Relaxed structures from a DFT study of a Ga dangling bond (backed by three N) near the interface of SiO2 on the polar faces of GaN

They can include metastable forms and reference structures, such as a clean host or a free molecule. Learned potentials proposed many of the starting structures, and made any amorphous part.

A periodic cell (Ga79H5N75O73Si33, charge -1), relaxed in HSE06:
265
Lattice="11.4786 0 0 -0.4415 11.4701 0 0.483 -0.349 25.1699" pbc="T T T"
N 2.302 8.862 0.437
N 8.456 7.219 0.506
N 4.59 11.127 0.609
N 9.378 4.197 0.696
N 6.245 4.892 0.741
N 3.221 5.744 0.713
N 0.116 6.493 0.716
N 5.409 8.023 0.69
N 1.888 0.474 0.845
N 1.007 3.481 0.847
N 10.707 9.578 0.823
N 7.715 10.366 0.845
N 10.308 1.203 0.904
N 7.192 1.938 0.899
N 4.108 2.732 0.963
Ga 4.071 9.36 1.225
Ga 8.01 5.446 1.266
Ga 1.879 7.073 1.268
Ga 10.252 7.749 1.257
Ga 7.196 8.559 1.329
Ga 1.026 10.102 1.319
Ga 6.755 0.126 1.394
Ga 3.715 0.896 1.36
Ga 8.972 2.446 1.439
Ga 2.761 4.006 1.437
Ga 11.119 4.751 1.364
Ga 4.995 6.213 1.373
Ga 0.56 1.715 1.499
Ga 5.875 3.198 1.528
Ga 9.451 10.902 1.494
N 8.052 5.506 3.248
N 1.894 7.055 3.241
N 10.245 7.784 3.236
N 4.088 9.326 3.215
N 6.747 0.13 3.344
N 3.674 0.9 3.329
N 11.141 4.732 3.313
N 4.982 6.265 3.307
N 7.185 8.545 3.274
N 1.018 10.079 3.272
N 0.577 1.686 3.412
N 8.946 2.448 3.383
N 5.863 3.202 3.435
N 2.763 3.987 3.362
N 9.411 10.856 3.41
Ga 3.211 5.78 3.949
Ga 0.116 6.532 3.904
Ga 8.502 7.269 3.937
Ga 5.41 8.057 3.926
Ga 2.344 8.823 3.93
Ga 10.737 9.55 3.943
Ga 1.907 0.386 3.965
Ga 10.283 1.179 4.024
Ga 7.185 1.911 4.013
Ga 4.079 2.69 4.007
Ga 0.996 3.483 3.995
Ga 9.368 4.251 3.963
Ga 6.31 5.008 3.985
Ga 7.631 10.323 3.974
Ga 4.539 11.088 3.964
N 1.892 0.386 5.908
N 7.169 1.92 5.941
N 4.073 2.699 5.947
N 0.994 3.465 5.916
N 9.361 4.25 5.903
N 6.299 5.008 5.925
N 3.224 5.767 5.885
N 0.122 6.526 5.864
N 8.5 7.28 5.89
N 5.423 8.052 5.888
N 2.348 8.831 5.879
N 10.741 9.561 5.885
N 7.63 10.325 5.921
N 4.541 11.094 5.916
N 10.28 1.168 5.961
Ga 8.935 2.458 6.538
Ga 11.142 4.733 6.523
Ga 1.902 7.041 6.507
Ga 10.266 7.795 6.533
Ga 9.411 10.822 6.545
Ga 6.751 0.131 6.57
Ga 3.647 0.897 6.557
Ga 0.591 1.675 6.564
Ga 5.853 3.223 6.561
Ga 2.745 4.002 6.561
Ga 8.048 5.515 6.598
Ga 4.975 6.276 6.582
Ga 7.185 8.547 6.576
Ga 4.109 9.312 6.572
Ga 1.011 10.082 6.567
N 11.133 4.703 8.449
N 1.923 7.044 8.421
N 6.761 0.138 8.518
N 3.641 0.901 8.5
N 0.603 1.662 8.51
N 8.915 2.454 8.458
N 5.841 3.231 8.5
N 2.712 4.012 8.49
N 4.978 6.273 8.535
N 10.259 7.801 8.472
N 7.2 8.552 8.534
N 4.131 9.312 8.529
N 1.01 10.09 8.523
N 9.428 10.811 8.485
N 8.028 5.512 8.554
Ga 10.264 1.172 9.008
Ga 0.153 6.514 9.002
Ga 7.16 1.949 9.13
Ga 4.042 2.733 9.063
Ga 9.371 4.223 9.129
Ga 2.328 8.79 9.149
Ga 4.541 11.125 9.123
Ga 1.903 0.383 9.221
Ga 0.97 3.457 9.178
Ga 3.193 5.781 9.217
Ga 8.524 7.283 9.214
Ga 5.458 8.024 9.207
Ga 10.75 9.541 9.2
Ga 7.671 10.339 9.165
Ga 6.255 4.991 9.25
N 0.191 6.486 10.842
N 10.227 1.184 10.883
N 3.987 2.752 10.942
N 7.123 1.956 11.074
N 9.345 4.195 11.06
N 3.214 5.755 11.124
N 2.379 8.839 11.059
N 7.739 10.37 11.109
N 4.546 11.154 11.101
N 0.891 3.415 11.184
N 8.527 7.275 11.19
N 5.487 8.054 11.22
N 10.793 9.498 11.223
N 1.923 0.404 11.264
N 6.219 4.961 11.256
Ga 4.117 9.337 11.459
Ga 11.105 4.835 11.587
Ga 6.797 0.161 11.69
Ga 3.737 1.038 11.705
Ga 0.438 1.571 11.676
Ga 8.918 2.414 11.656
Ga 5.714 3.124 11.714
Ga 10.399 7.594 11.683
Ga 9.544 10.905 11.659
Ga 2.701 4.005 11.785
Ga 8.025 5.453 11.771
Ga 7.275 8.615 11.877
Ga 1.108 10.009 11.902
Ga 4.882 6.272 11.956
Ga 1.834 7.005 12.09
O 10.639 5.976 13.071
O 10.956 0.329 13.169
O 4.885 2.064 13.208
H 2.693 3.82 13.308
O 6.663 -0.132 13.44
O 8.958 2.004 13.425
O 8.181 5.284 13.565
O 7.401 8.962 13.67
O 1.502 9.865 13.666
O 4.813 6.385 13.796
Si 9.835 0.932 14.236
Si 9.603 5.551 14.246
Si 7.085 10.379 14.388
O 8.509 11.132 14.744
Si 4.955 2.421 14.807
O 6.055 3.628 14.9
O 3.133 8.066 14.925
Si 2.386 9.498 14.938
O 10.11 4.243 15.025
O 3.571 10.615 14.991
Si 3.917 6.666 15.103
O 3.508 2.903 15.348
O 2.814 5.471 15.3
O 9.61 6.814 15.269
O 10.59 1.67 15.463
O 5.421 1.197 15.745
O 0.973 3.494 15.698
O 6.132 10.258 15.709
Si 10.888 3.188 15.95
Si 2.486 4.018 15.917
Si 4.76 11.076 15.981
O 7.363 5.829 16.051
Si 6.774 4.302 16.181
O 1.525 9.569 16.298
Si 8.519 6.929 16.436
O 4.767 6.766 16.534
O 7.897 3.287 16.733
O 8.191 8.505 16.674
O 10.494 9.863 16.867
O 5.625 4.433 17.322
O 10.351 3.309 17.495
O 2.619 4.128 17.504
Si 0.492 9.584 17.502
Si 9.018 9.638 17.496
O 4.277 10.795 17.501
O 8.108 10.961 17.703
Si 5.266 5.93 17.848
O 9.114 6.452 17.865
Si 8.82 3.19 18.064
O 0.529 8.161 18.302
O 0.907 10.784 18.529
O 6.598 6.422 18.688
O 8.565 1.811 18.849
Si 2.751 4.862 18.911
O 4.064 5.816 18.92
Si 4.892 -0.194 19.03
Si 8.015 0.306 19.011
O 9.378 9.191 19.018
O 8.363 4.355 19.107
Si 8.131 5.961 19.057
O 6.429 0.259 19.188
O 1.462 5.793 19.213
O 3.999 1.138 19.279
Si 0.99 7.291 19.591
O 2.913 3.643 19.94
O 4.032 10.031 20.009
Si 1.202 -0.148 20.053
O 2.263 8.038 20.244
O 1.654 1.391 20.273
Si 3.134 2.088 20.274
O 8.597 6.623 20.448
Si 9.443 10.098 20.362
O 8.165 11.076 20.354
O 10.706 11.093 20.485
O 11.228 7.125 20.643
Si 2.872 9.364 20.939
O 1.69 10.459 21.045
Si 9.767 7.359 21.289
O 9.492 8.945 21.476
O 3.965 2.186 21.653
O 5.35 0.042 22.349
O 3.244 8.923 22.462
Si 4.83 1.481 22.801
O 9.648 6.758 22.814
O 5.729 8.965 23.417
O 4.929 4.494 23.498
O 11.058 4.609 23.54
O 1.133 7.652 23.516
O 9.797 2.244 23.608
O 6.037 2.253 23.563
O 8.364 4.414 23.631
O 2.337 5.052 23.557
O 1.12 1.181 23.734
O 6.975 6.574 23.656
O 7.786 -0.243 23.812
O 4.278 6.921 23.807
O 8.319 8.646 23.828
Si 2.301 8.702 23.784
Ga 5.601 10.704 23.793
O 9.904 10.661 23.832
O 3.693 1.05 23.942
Ga 0.772 5.902 23.931
Si 8.527 7.062 23.939
O 1.665 10.205 23.87
Si 9.794 3.779 24.045
Ga 6.605 4.012 23.966
Ga 10.854 0.899 24.105
Si 3.783 5.393 24.091
Si 5.738 7.566 24.094
Si 2.316 0.282 24.26
Si 8.442 10.175 24.252
H 7.645 1.552 25.045
H 1.5 3.076 24.996
H 11.134 9.35 24.979
H 4.668 2.398 25.119

A periodic cell (Ga158H11N150O146Si66, charge +1), relaxed in HSE06:
531
Lattice="11.0371 11.4701 0 -11.9201 11.4701 0 0.483 -0.349 25.1699" pbc="T T T"
N -9.174 8.863 0.447
N -3.02 7.219 0.519
N 2.306 8.861 0.453
N -3.461 18.689 0.511
N -6.885 11.128 0.619
N 4.594 11.127 0.621
N -2.097 4.198 0.715
N 3.222 5.746 0.734
N 0.12 6.494 0.736
N -6.068 8.025 0.7
N 5.41 8.023 0.705
N -2.539 15.668 0.71
N 2.782 17.216 0.724
N -0.321 17.964 0.727
N -0.767 9.577 0.839
N -5.674 16.364 0.757
N 5.806 16.363 0.754
N -1.21 21.048 0.835
N -1.166 1.202 0.919
N 1.009 3.483 0.868
N -3.759 10.365 0.86
N 7.721 10.364 0.858
N -10.03 11.944 0.859
N 1.45 11.943 0.857
N -1.608 12.673 0.916
N -4.725 13.409 0.91
N 6.756 13.409 0.911
N 0.569 14.952 0.857
N -7.812 14.205 0.979
N 3.669 14.203 0.973
Ga -7.406 9.362 1.225
Ga 4.074 9.362 1.228
Ga -3.467 5.447 1.269
Ga 1.881 7.077 1.276
Ga -1.225 7.749 1.263
Ga -4.281 8.56 1.332
Ga 7.2 8.558 1.329
Ga -10.449 10.101 1.321
Ga 1.031 10.102 1.323
Ga -3.907 16.918 1.265
Ga 1.44 18.546 1.269
Ga -1.665 19.219 1.256
Ga -2.502 2.446 1.445
Ga 2.763 4.008 1.449
Ga -0.357 4.754 1.375
Ga 4.997 6.214 1.381
Ga -5.163 11.597 1.393
Ga 6.318 11.597 1.393
Ga -8.202 12.366 1.361
Ga 3.278 12.367 1.359
Ga -2.944 13.917 1.441
Ga 2.323 15.478 1.438
Ga -0.797 16.223 1.366
Ga 4.556 17.685 1.376
Ga 0.563 1.715 1.506
Ga -2.024 10.903 1.499
Ga 9.455 10.902 1.499
Ga 0.122 13.187 1.5
Ga -6.042 14.669 1.531
Ga 5.437 14.669 1.531
N -7.389 9.329 3.226
N 4.089 9.329 3.233
N -1.671 19.258 3.247
N -0.333 4.738 3.336
N -3.421 5.508 3.263
N -6.494 6.268 3.317
N 4.983 6.267 3.325
N 1.897 7.059 3.266
N -1.228 7.787 3.257
N -4.29 8.547 3.286
N 7.189 8.547 3.284
N -10.458 10.082 3.285
N 1.022 10.081 3.29
N -8.244 12.372 3.341
N 3.236 12.373 3.34
N -0.775 16.206 3.324
N -3.863 16.979 3.259
N 1.456 18.529 3.253
N 0.582 1.69 3.429
N -2.527 2.451 3.399
N 2.765 3.991 3.385
N -2.062 10.857 3.424
N 9.417 10.858 3.423
N -5.17 11.602 3.354
N 6.31 11.603 3.354
N 0.14 13.16 3.422
N -2.97 13.92 3.394
N -6.054 14.673 3.446
N 5.426 14.674 3.445
N 2.324 15.461 3.372
Ga 0.119 6.536 3.912
Ga -2.975 7.272 3.939
Ga -6.067 8.061 3.923
Ga 5.415 8.061 3.922
Ga -9.132 8.827 3.93
Ga 2.347 8.828 3.937
Ga -0.739 9.553 3.946
Ga 2.773 17.254 3.946
Ga -0.322 18.006 3.901
Ga -3.413 18.742 3.935
Ga -1.178 21.022 3.946
Ga -1.192 1.181 4.026
Ga 0.997 3.485 4.002
Ga -2.107 4.253 3.967
Ga -5.165 5.01 3.98
Ga 3.214 5.783 3.957
Ga -3.845 10.326 3.97
Ga 7.636 10.326 3.97
Ga -6.937 11.089 3.961
Ga 4.544 11.094 3.959
Ga -10.01 11.857 3.966
Ga 1.469 11.861 3.962
Ga -1.633 12.653 4.022
Ga -4.73 13.381 4.009
Ga 6.748 13.384 4.011
Ga -7.837 14.159 4.004
Ga 3.641 14.164 4.001
Ga 0.557 14.957 3.994
Ga -2.546 15.723 3.96
Ga -5.604 16.478 3.979
N 0.996 3.47 5.938
N -2.107 4.255 5.922
N -5.173 5.012 5.929
N 3.226 5.773 5.914
N 0.129 6.532 5.898
N -2.974 7.284 5.906
N -6.054 8.057 5.897
N 5.427 8.058 5.9
N -9.129 8.836 5.894
N 2.35 8.835 5.912
N -0.733 9.565 5.904
N -3.845 10.329 5.928
N 7.636 10.33 5.928
N -6.934 11.096 5.927
N 4.547 11.101 5.927
N -10.026 11.858 5.922
N 1.453 11.862 5.918
N -4.747 13.392 5.947
N 6.734 13.395 5.949
N 0.556 14.942 5.927
N -2.549 15.723 5.913
N -5.615 16.479 5.93
N 2.787 17.243 5.894
N -0.315 18.001 5.876
N -3.415 18.754 5.901
N -1.173 21.034 5.901
N -1.634 12.642 5.971
N 9.844 12.641 5.976
N -7.843 14.169 5.958
N 3.636 14.174 5.954
Ga 2.75 3.994 6.55
Ga -0.333 4.736 6.53
Ga 1.906 7.047 6.514
Ga -1.214 7.801 6.533
Ga -2.068 10.83 6.538
Ga 9.416 10.825 6.542
Ga 3.21 12.375 6.548
Ga -2.982 13.931 6.531
Ga 8.498 13.93 6.536
Ga 2.308 15.475 6.549
Ga -0.772 16.212 6.523
Ga 1.464 18.516 6.5
Ga -1.648 19.268 6.532
Ga 0.594 1.675 6.564
Ga -3.427 5.517 6.591
Ga -6.496 6.279 6.567
Ga 4.991 6.279 6.562
Ga -4.294 8.554 6.566
Ga 7.193 8.555 6.565
Ga -7.368 9.316 6.569
Ga 4.121 9.323 6.561
Ga 1.01 10.098 6.561
Ga -5.166 11.605 6.563
Ga 6.318 11.608 6.562
Ga -8.27 12.366 6.553
Ga 0.152 13.155 6.558
Ga -6.061 14.692 6.551
Ga 5.417 14.697 6.551
Ga -3.864 16.987 6.585
Ga 0.573 21.556 6.571
N 1.486 18.52 8.429
N 0.608 1.672 8.525
N 2.718 4.006 8.501
N -0.336 4.722 8.487
N 4.997 6.274 8.537
N 1.93 7.054 8.477
N -1.218 7.805 8.498
N -4.282 8.56 8.535
N 7.198 8.56 8.534
N -7.352 9.317 8.547
N 4.139 9.326 8.547
N 1.01 10.109 8.548
N -2.046 10.816 8.491
N 9.435 10.814 8.495
N -5.157 11.611 8.521
N 6.328 11.615 8.521
N -8.278 12.372 8.507
N 3.201 12.378 8.503
N 0.164 13.147 8.519
N -3 13.928 8.46
N 8.483 13.931 8.467
N -6.077 14.701 8.502
N 5.405 14.705 8.5
N 2.276 15.488 8.491
N -0.78 16.191 8.468
N 4.548 17.746 8.533
N -1.657 19.273 8.487
N 0.574 21.566 8.549
N -3.444 5.514 8.56
N -3.886 16.983 8.551
Ga 0.134 6.522 8.979
Ga 9.827 12.645 9.009
Ga -1.653 12.65 9.003
Ga -0.283 17.995 8.993
Ga -2.11 4.223 9.129
Ga 3.244 5.747 9.134
Ga 2.348 8.849 9.087
Ga -6.932 11.132 9.118
Ga 4.553 11.152 9.114
Ga -4.754 13.418 9.123
Ga 6.724 13.425 9.123
Ga -7.864 14.189 9.058
Ga 3.609 14.209 9.051
Ga -2.545 15.694 9.118
Ga 1.891 20.268 9.136
Ga 0.973 3.456 9.186
Ga -2.976 7.288 9.196
Ga -6.02 8.028 9.2
Ga 5.469 8.03 9.199
Ga -0.739 9.556 9.197
Ga -3.808 10.345 9.159
Ga 7.676 10.346 9.161
Ga -10.013 11.865 9.225
Ga 1.465 11.886 9.22
Ga 0.534 14.94 9.175
Ga -5.643 16.451 9.232
Ga 5.821 16.46 9.236
Ga 2.772 17.249 9.17
Ga -3.404 18.757 9.19
Ga -1.171 21.016 9.202
N 0.209 6.536 10.888
N -1.686 12.66 10.88
N 9.791 12.659 10.887
N -7.935 14.233 10.944
N 3.545 14.24 10.933
N -0.221 17.995 10.859
N -2.115 4.216 11.07
N 3.236 5.76 11.121
N 2.383 8.849 11.094
N -3.738 10.37 11.106
N 7.74 10.373 11.11
N -6.944 11.152 11.1
N 4.532 11.165 11.095
N -4.797 13.427 11.072
N 6.683 13.434 11.073
N -2.564 15.677 11.056
N 2.785 17.243 11.094
N 1.931 20.275 11.085
N 0.894 3.434 11.213
N -2.967 7.273 11.179
N -5.995 8.054 11.221
N 5.481 8.05 11.226
N -0.692 9.493 11.239
N 0.455 14.907 11.198
N -5.704 16.424 11.246
N -3.411 18.742 11.167
N -1.13 20.959 11.244
N -9.991 11.881 11.285
N 1.488 11.888 11.288
N 5.778 16.432 11.252
Ga 1.931 7.05 11.368
Ga -7.352 9.343 11.464
Ga 4.163 9.367 11.476
Ga -0.38 4.83 11.63
Ga -0.818 16.319 11.594
Ga 0.43 1.564 11.702
Ga -1.155 7.627 11.687
Ga -1.951 10.922 11.667
Ga 9.539 10.909 11.668
Ga -5.123 11.631 11.692
Ga 6.362 11.64 11.694
Ga -8.17 12.513 11.734
Ga 3.309 12.537 11.73
Ga -0.012 13.061 11.687
Ga -3 13.889 11.652
Ga 8.48 13.887 11.657
Ga -6.198 14.585 11.721
Ga 5.275 14.597 11.712
Ga -1.571 19.068 11.662
Ga 2.709 3.964 11.797
Ga -3.462 5.452 11.769
Ga 2.273 15.478 11.778
Ga -3.894 16.92 11.758
Ga 1.45 18.474 11.774
Ga -4.217 8.627 11.88
Ga 7.282 8.623 11.876
Ga 1.059 10.076 11.93
Ga 0.655 21.503 11.92
Ga 4.951 6.269 11.969
Ga 4.468 17.742 11.957
O -1.304 17.514 13.044
O -0.783 6.055 13.083
O -0.958 11.8 13.166
O 10.508 11.805 13.175
O -7.049 13.51 13.196
O 4.422 13.518 13.189
H 2.726 3.945 13.324
H 2.282 15.4 13.306
H 1.223 18.409 13.286
O -5.272 11.303 13.429
O 6.169 11.278 13.421
O -2.973 13.455 13.41
O 8.489 13.458 13.416
O -3.241 5.31 13.548
O -3.742 16.769 13.546
O -4.064 8.947 13.667
O 7.378 8.928 13.669
O 1.395 9.675 13.653
O -9.998 9.771 13.662
O 4.784 6.328 13.782
O 4.352 17.838 13.781
Si -2.092 12.399 14.238
Si 9.364 12.391 14.239
Si -2.324 17.043 14.234
Si -1.836 5.575 14.256
Si 7.05 10.346 14.386
Si -4.4 10.361 14.391
O -2.975 11.123 14.725
O 8.475 11.112 14.707
O 3.028 7.946 14.771
Si -6.965 13.87 14.805
Si 4.487 13.876 14.8
Si 2.332 9.403 14.924
Si -9.092 9.483 14.948
O 3.528 10.507 14.943
O -5.877 15.09 14.865
O 5.611 15.062 14.886
O -1.787 15.713 14.948
O 2.719 19.536 14.903
O -1.304 4.239 14.962
O -7.927 10.622 14.97
Si 3.886 6.607 15.095
Si 3.484 18.13 15.114
O 2.782 5.414 15.272
O -1.843 6.811 15.294
O -8.42 14.337 15.33
O 3.045 14.383 15.314
O 2.365 16.949 15.302
O -2.316 18.284 15.269
O -1.335 13.149 15.448
O -0.933 1.658 15.466
O 0.975 3.425 15.696
O -5.366 10.235 15.698
O 6.085 10.225 15.694
O -6.485 12.649 15.729
O 4.902 12.611 15.698
O 0.524 14.976 15.681
Si -0.598 3.171 15.945
Si 2.477 3.966 15.931
Si -1.04 14.673 15.928
Si 2.035 15.494 15.921
O -4.106 5.81 16.018
Si 4.697 11.023 15.958
Si -6.733 11.062 15.978
O -4.582 17.311 16.011
Si -5.164 15.781 16.15
Si 6.329 15.759 16.167
O 1.518 9.47 16.299
O 1.09 21.015 16.302
Si -2.966 6.915 16.444
Si -3.422 18.4 16.428
O -6.699 6.758 16.529
O 4.713 6.769 16.515
O -3.298 8.491 16.662
O 8.179 8.506 16.653
O 7.457 14.746 16.707
O -4.039 14.77 16.698
O -1.421 21.305 16.842
O -0.985 9.829 16.857
O -6.329 15.913 17.271
O 5.176 15.895 17.298
O -1.143 3.323 17.476
O 2.614 4.108 17.506
Si 0.481 9.539 17.513
Si -2.465 9.62 17.491
Si 9.023 9.628 17.481
O -7.228 10.788 17.489
O 4.205 10.764 17.472
O -1.596 14.811 17.459
O 2.176 15.585 17.502
Si 0.047 21.033 17.506
O -3.367 10.949 17.678
O 8.122 10.957 17.665
Si 5.239 5.928 17.834
O -2.833 17.911 17.849
O -2.374 6.435 17.867
Si 4.821 17.385 17.85
Si -3.124 14.664 18.039
Si -2.673 3.18 18.054
O 0.509 8.124 18.315
O 0.085 19.609 18.297
O -10.587 10.769 18.525
O 0.914 10.751 18.513
O -4.883 6.406 18.679
O 6.575 6.419 18.657
O -3.368 13.275 18.803
O 8.106 13.266 18.822
Si 2.737 4.842 18.92
O 4.044 5.807 18.906
Si 2.301 16.316 18.916
O 3.616 17.27 18.912
O -2.114 9.171 19.01
O 9.378 9.183 19.001
Si 4.428 11.248 19.004
Si -7.037 11.262 19.025
Si -3.909 11.767 18.986
Si 7.562 11.757 18.974
Si -3.814 17.425 19.047
O -3.133 4.337 19.098
Si -3.354 5.945 19.065
O 5.974 11.685 19.11
O -3.593 15.818 19.085
O 1.444 5.764 19.219
O -5.495 11.705 19.155
O 1.012 17.245 19.214
O -7.919 12.599 19.283
O 3.56 12.592 19.269
Si 0.98 7.263 19.608
Si 0.539 18.744 19.594
O 2.912 3.625 19.942
O 2.467 15.091 19.934
O -7.46 10.019 20.002
O 4.022 10.009 19.993
Si 0.759 11.297 20.04
Si -10.732 11.308 20.053
O 2.261 8.01 20.244
O 1.813 19.489 20.247
O 1.65 1.373 20.271
Si 9.427 10.09 20.349
O -3.315 11.076 20.331
O 8.144 11.061 20.322
O 1.213 12.835 20.256
Si -8.79 13.54 20.283
Si 2.69 13.536 20.269
Si -2.046 10.086 20.352
O -3.345 18.085 20.435
O -2.887 6.603 20.454
O -0.775 11.07 20.463
O 10.689 11.086 20.48
O -0.71 18.585 20.636
O -0.257 7.11 20.662
Si 2.868 9.342 20.933
Si -8.617 9.35 20.936
O -9.806 10.438 21.042
O 1.681 10.431 21.036
Si -1.722 7.349 21.297
Si -2.172 18.82 21.279
O -2.007 8.935 21.47
O -2.455 20.406 21.462
O -7.967 13.646 21.665
O 3.515 13.638 21.652
O -6.566 11.516 22.352
O 4.912 11.51 22.351
O -8.238 8.918 22.462
O 3.243 8.91 22.459
O -1.836 6.754 22.823
Si 4.388 12.948 22.803
Si -7.091 12.952 22.81
O -2.288 18.221 22.804
O -5.752 8.966 23.427
O 5.723 8.965 23.434
O 4.93 4.5 23.512
O 1.134 7.649 23.535
O 4.491 15.968 23.506
O 0.689 19.123 23.529
O -1.687 2.242 23.633
O -0.418 4.608 23.56
O 2.335 5.044 23.582
O -5.886 13.726 23.576
O -2.127 13.713 23.627
O 5.592 13.723 23.569
O -0.862 16.082 23.554
O 1.896 16.518 23.572
O -3.112 4.42 23.654
O -4.506 6.572 23.669
O 6.969 6.572 23.669
O 0.681 12.649 23.748
O -3.555 15.891 23.652
O 1.124 1.186 23.753
O 4.269 6.925 23.829
O -3.162 8.642 23.844
O 8.318 8.642 23.839
Si 2.307 8.697 23.786
Ga -5.873 10.706 23.791
O -1.569 10.656 23.849
Ga 5.606 10.707 23.793
O 9.911 10.657 23.848
O -4.13 11.229 23.831
O 7.349 11.228 23.83
O 3.833 18.395 23.821
Si 1.86 20.172 23.785
Ga 0.773 5.901 23.942
Si -2.953 7.058 23.949
O -9.81 10.205 23.882
O 1.676 10.201 23.881
Ga 0.333 17.373 23.934
Si -3.396 18.527 23.939
O -8.219 12.515 23.96
O 3.258 12.517 23.954
Ga -5.315 15.483 23.97
Ga 6.164 15.48 23.967
Ga -0.621 0.898 24.111
Si -1.682 3.779 24.06
Si 3.782 5.393 24.106
Si -5.742 7.566 24.101
Si 5.734 7.565 24.106
Ga -1.064 12.368 24.109
Si -2.124 15.25 24.055
Si 3.343 16.864 24.097
Si -3.033 10.173 24.262
Si 8.446 10.172 24.26
Si -9.6 11.753 24.27
Si 1.88 11.75 24.267
H 1.503 3.081 25.016
H -0.341 9.348 24.994
H 1.062 14.548 25.005
H -0.783 20.822 24.99
H -4.271 13.024 25.056
H 7.213 13.025 25.057
H -7.253 13.873 25.134
H 4.233 13.869 25.128
